Relaxed surfaces of SnAs3 (R-3m)

Miller indices refer to the conventional cell with roughly a = 7.8 Å, c = 10.8 Å. A slab's termination, or an adsorbate's site, needn't be the most stable one. Unless it was free, the lattice is the bulk crystal's, which may come from another functional.

A (10-11) slab (18 As and 6 Sn atoms), relaxed in r2SCAN+rVV10:
24
Lattice="5.7767 0 0 -0.5214 5.7531 0 0 0 28.7243" pbc="T T F"
As 3.755 1.847 7.24
As 0.392 2.112 7.488
Sn 0.465 4.852 7.497
As 3.188 5.172 7.488
As 0.584 1.974 9.947
As 3.342 4.993 9.947
Sn 3.325 2.24 10.014
As 0.009 5.269 10.208
As 3.49 2.088 12.842
Sn 0.189 5.105 13.008
As 0.142 2.351 13.114
As 2.926 5.4 13.114
As 0.243 2.259 15.611
As 3.028 5.307 15.611
Sn 2.981 2.554 15.716
As -0.321 5.57 15.882
As 3.161 2.39 18.516
Sn -0.155 5.418 18.711
As -0.173 2.665 18.778
As 2.586 5.684 18.778
As -0.018 2.486 21.236
Sn 2.705 2.806 21.227
As 2.778 5.547 21.236
As 5.713 0.058 21.484

A (10-14) slab (30 As and 10 Sn atoms), relaxed in r2SCAN+rVV10:
40
Lattice="7.792 0 0 0 9.6998 0 0 0 26.2975" pbc="T T F"
As 2.064 4.156 7.234
As 5.728 4.156 7.234
As 3.896 5.563 8.038
Sn 0 0.968 8.166
As 3.896 1.143 8.329
Sn 0 5.582 8.274
As 2.046 2.572 9.111
As 5.746 2.572 9.111
As 1.834 7.68 9.685
As 5.958 7.68 9.685
As 0 9.121 10.437
Sn 3.896 9.281 10.524
Sn 3.896 4.497 10.617
As 0 4.706 10.898
As 1.88 6.141 11.596
As 5.912 6.141 11.596
As 2.088 1.369 12.164
As 5.705 1.369 12.164
As 3.896 2.861 12.895
Sn 0 2.939 13.076
Sn 0 8.003 13.222
As 3.896 8.081 13.402
As 2.088 9.573 14.134
As 5.705 9.573 14.134
As 1.88 4.801 14.702
As 5.912 4.801 14.702
As 0 6.235 15.399
Sn 3.896 6.445 15.681
Sn 3.896 1.661 15.774
As 0 1.821 15.86
As 1.834 3.262 16.613
As 5.958 3.262 16.613
As 2.046 8.37 17.187
As 5.746 8.37 17.187
As 3.896 0.099 17.969
Sn 0 5.36 18.023
Sn 0 0.274 18.132
As 3.896 5.379 18.259
As 2.064 6.786 19.063
As 5.728 6.786 19.063

A (0001) slab (18 As and 6 Sn atoms), relaxed in r2SCAN+rVV10:
24
Lattice="7.792 0 0 -3.896 6.7481 0 0 0 23.1561" pbc="T T F"
Sn 0 0 7.174
As -1.842 3.435 7.389
As 1.842 3.435 7.389
As 0 6.626 7.389
As 0 2.369 8.636
As -1.845 5.564 8.636
As 1.845 5.564 8.636
Sn 3.896 2.249 8.721
Sn 0 4.499 10.816
As 2.077 1.199 10.945
As 5.715 1.199 10.945
As 3.896 4.35 10.945
As 3.896 0.149 12.211
As 2.077 3.3 12.211
As 5.715 3.3 12.211
Sn 0 0 12.34
Sn 3.896 2.249 14.435
As 0 2.13 14.521
As -2.051 5.683 14.521
As 2.051 5.683 14.521
As 1.842 1.064 15.767
As 5.95 1.064 15.767
As 3.896 4.621 15.767
Sn 0 4.499 15.982

A (10-10) slab (30 As and 10 Sn atoms), relaxed in r2SCAN+rVV10 with the first 12 atoms held:
40
Lattice="7.792 0 0 0 10.8711 0 0 0 25.5268" pbc="T T F"
As 3.896 6.635 11.522
Sn 0 0.814 11.639
Sn 0 6.433 11.639
As 3.896 0.613 11.755
As 1.847 4.236 12.705
As 5.945 4.236 12.705
As 2.049 10.258 12.822
As 5.743 10.258 12.822
As 0 3.011 13.771
Sn 3.896 2.809 13.888
Sn 3.896 8.062 13.888
As 0 7.86 14.005
Sn 0 8.788 7.157
As 3.896 8.582 7.434
As 1.844 1.408 8.238
As 5.948 1.408 8.238
As 2.011 7.277 8.318
As 5.781 7.277 8.318
As 0 0.016 9.008
Sn 3.896 10.741 9.089
Sn 3.896 4.784 9.339
As 0 4.527 9.448
As 1.836 3.13 10.259
As 5.956 3.13 10.259
As 2.006 8.01 10.652
As 5.786 8.01 10.652
As 1.89 6.485 14.875
As 5.902 6.485 14.875
As 2.06 0.493 15.268
As 5.732 0.493 15.268
As 3.896 9.968 16.079
Sn 0 9.711 16.188
Sn 0 3.753 16.438
As 3.896 3.608 16.519
As 1.885 7.218 17.209
As 5.907 7.218 17.209
As 2.052 2.216 17.289
As 5.74 2.216 17.289
As 0 5.913 18.093
Sn 3.896 5.707 18.37

A (21-31) slab (30 As and 10 Sn atoms), relaxed in r2SCAN+rVV10:
40
Lattice="5.7767 0 0 1.5642 13.2835 0 0 0 27.8564" pbc="T T F"
As 2.427 8.519 7.04
As 5.804 8.735 7.238
As 2.595 6.568 8.467
Sn 5.277 6.431 8.706
As 5.616 9.907 9.416
Sn 2.888 9.918 9.472
As 2.025 3.501 9.593
As 5.392 3.867 9.701
As 2.048 1.4 10.832
As 2.441 7.507 10.812
Sn 4.76 1.007 10.922
As 5.778 7.952 10.909
As 5.16 4.731 12.014
Sn 2.424 4.943 11.986
As 2.809 11.348 12.001
As 6.19 11.806 12.135
As 1.832 2.186 13.172
As 5.168 2.582 13.222
As 2.801 9.304 13.362
Sn 5.54 9.03 13.501
Sn 3.365 12.966 14.355
As 6.104 12.692 14.494
As 2.173 6.131 14.635
As 5.509 6.527 14.685
As 2.715 10.19 15.722
As 2.181 3.982 15.843
Sn 4.917 3.77 15.871
As 6.096 10.648 15.855
As 1.563 0.761 16.948
Sn 2.581 7.706 16.934
As 4.9 1.206 17.044
As 5.293 7.312 17.025
As 1.949 4.846 18.156
As 5.316 5.212 18.264
As 3.289 12.089 18.44
Sn 6.017 12.078 18.384
Sn 2.064 2.282 19.15
As 4.745 2.145 19.39
As 3.101 13.261 20.618
As 4.914 0.194 20.816

A (11-23) slab (24 As and 8 Sn atoms), relaxed in r2SCAN+rVV10:
32
Lattice="5.7767 0 0 -0.5214 12.431 0 0 0 26.3544" pbc="T T F"
Sn 0.315 2.185 7.596
As 2.993 2.215 7.929
As 3.195 4.563 8.568
As -0.163 4.599 8.954
Sn 0.069 7.207 9.956
As 3.197 1.067 10.074
As 5.629 1.181 10.217
As 2.797 7.373 10.231
As 0.044 3.445 11.139
As 2.89 9.687 11.052
Sn 2.766 3.627 11.162
As 5.316 9.857 11.366
As 3.002 6.153 12.352
As 5.45 6.275 12.559
Sn -0.35 12.247 12.679
As 2.888 0.073 12.888
As -0.24 8.576 13.466
Sn 2.477 8.833 13.676
As 2.975 2.374 13.795
As 5.423 2.496 14.002
As 2.588 11.223 14.988
Sn -0.118 5.022 15.193
As 2.604 5.204 15.215
As 5.014 11.393 15.302
As 5.628 1.276 16.124
As 2.796 7.468 16.138
As 5.228 7.582 16.281
Sn 2.58 1.442 16.399
As 2.811 4.05 17.401
As 5.23 4.086 17.786
As 5.432 6.434 18.426
Sn 2.333 6.464 18.759

A (31-42) slab (36 As and 12 Sn atoms), relaxed in r2SCAN+rVV10 with the first 20 atoms held:
48
Lattice="5.7767 0 0 2.0856 18.6392 0 0 0 26.644" pbc="T T F"
As 5.022 3.866 11.426
Sn 6.1 13.394 11.523
Sn 2.284 4.204 11.582
As 3.362 13.733 11.678
As 1.736 1.27 12.265
As 5.083 1.619 12.426
As 2.779 10.506 12.449
As 6.126 10.854 12.609
As 6.586 17.031 13.196
Sn 5.579 7.92 13.292
As 2.841 8.259 13.448
Sn 3.848 17.369 13.352
As 3.3 14.436 14.035
As 2.258 5.031 14.218
As 6.647 14.784 14.195
As 5.605 5.38 14.379
As 6.064 11.556 14.966
Sn 5.057 2.446 15.062
Sn 3.326 11.895 15.121
As 2.319 2.785 15.218
As 2.444 8.412 7.076
As 5.82 8.628 7.251
As 2.61 6.272 8.183
Sn 5.302 6.034 8.274
As 1.941 3.043 8.956
As 5.309 3.329 9.04
As 5.606 9.454 9.563
Sn 2.889 9.494 9.675
Sn 4.709 0.411 9.916
As 1.985 0.787 9.868
As 2.464 6.871 10.612
As 5.801 7.277 10.661
As 3.405 16.038 10.778
As 6.796 16.46 10.815
As 2.63 8.83 15.829
As 6.021 9.252 15.866
As 3.625 18.012 15.983
As 6.963 18.418 16.032
Sn 2.632 6.239 16.728
As 5.356 5.864 16.776
Sn 6.537 15.796 16.969
As 3.821 15.835 17.081
As 2.032 3.321 17.604
As 5.399 3.607 17.688
Sn 2.038 0.616 18.37
As 4.731 0.378 18.461
As 3.607 16.662 19.393
As 6.983 16.877 19.568

A (21-34) slab (36 As and 12 Sn atoms), relaxed in r2SCAN+rVV10 with the first 20 atoms held:
48
Lattice="5.7767 0 0 -1.0428 17.7353 0 0 0 27.424" pbc="T T F"
As 2.998 7.771 11.636
As 2.476 16.461 11.732
As -0.349 7.954 11.972
As -0.871 16.644 12.069
As -0.288 10.352 12.517
Sn 0.198 1.594 12.719
Sn 2.45 10.53 12.845
As 2.936 1.772 13.047
As 2.476 13.215 13.495
As 2.998 4.17 13.592
As 4.906 13.398 13.832
As 5.427 4.353 13.929
As -0.809 15.796 14.377
Sn -0.323 7.038 14.579
Sn 1.929 15.974 14.705
As 2.415 7.216 14.907
As 2.998 0.924 15.355
As 2.476 9.614 15.452
As 5.427 1.107 15.692
As 4.906 9.797 15.789
Sn 0.358 3.25 7.437
As 3.027 3.273 7.815
As 3.219 5.692 8.14
As -0.137 5.791 8.541
Sn 0.085 8.516 9.189
As 2.804 8.721 9.418
As 2.86 11.098 10.01
As 3.202 2.429 10.086
As -0.144 2.583 10.186
As -0.496 11.264 10.266
As 0.061 4.94 10.845
Sn 2.79 5.111 10.833
Sn -0.38 13.847 11.163
As 2.354 14.107 11.214
As 5.549 3.462 16.21
Sn 2.507 3.721 16.261
Sn -0.663 12.458 16.591
As 2.066 12.628 16.579
As 2.622 6.305 17.158
As 2.271 14.986 17.238
As 4.702 15.139 17.338
As 5.044 6.471 17.414
As 5.099 8.848 18.006
Sn 2.041 9.053 18.235
As 2.264 11.777 18.883
As 4.684 11.877 19.284
As 4.877 14.296 19.609
Sn 1.769 14.318 19.987
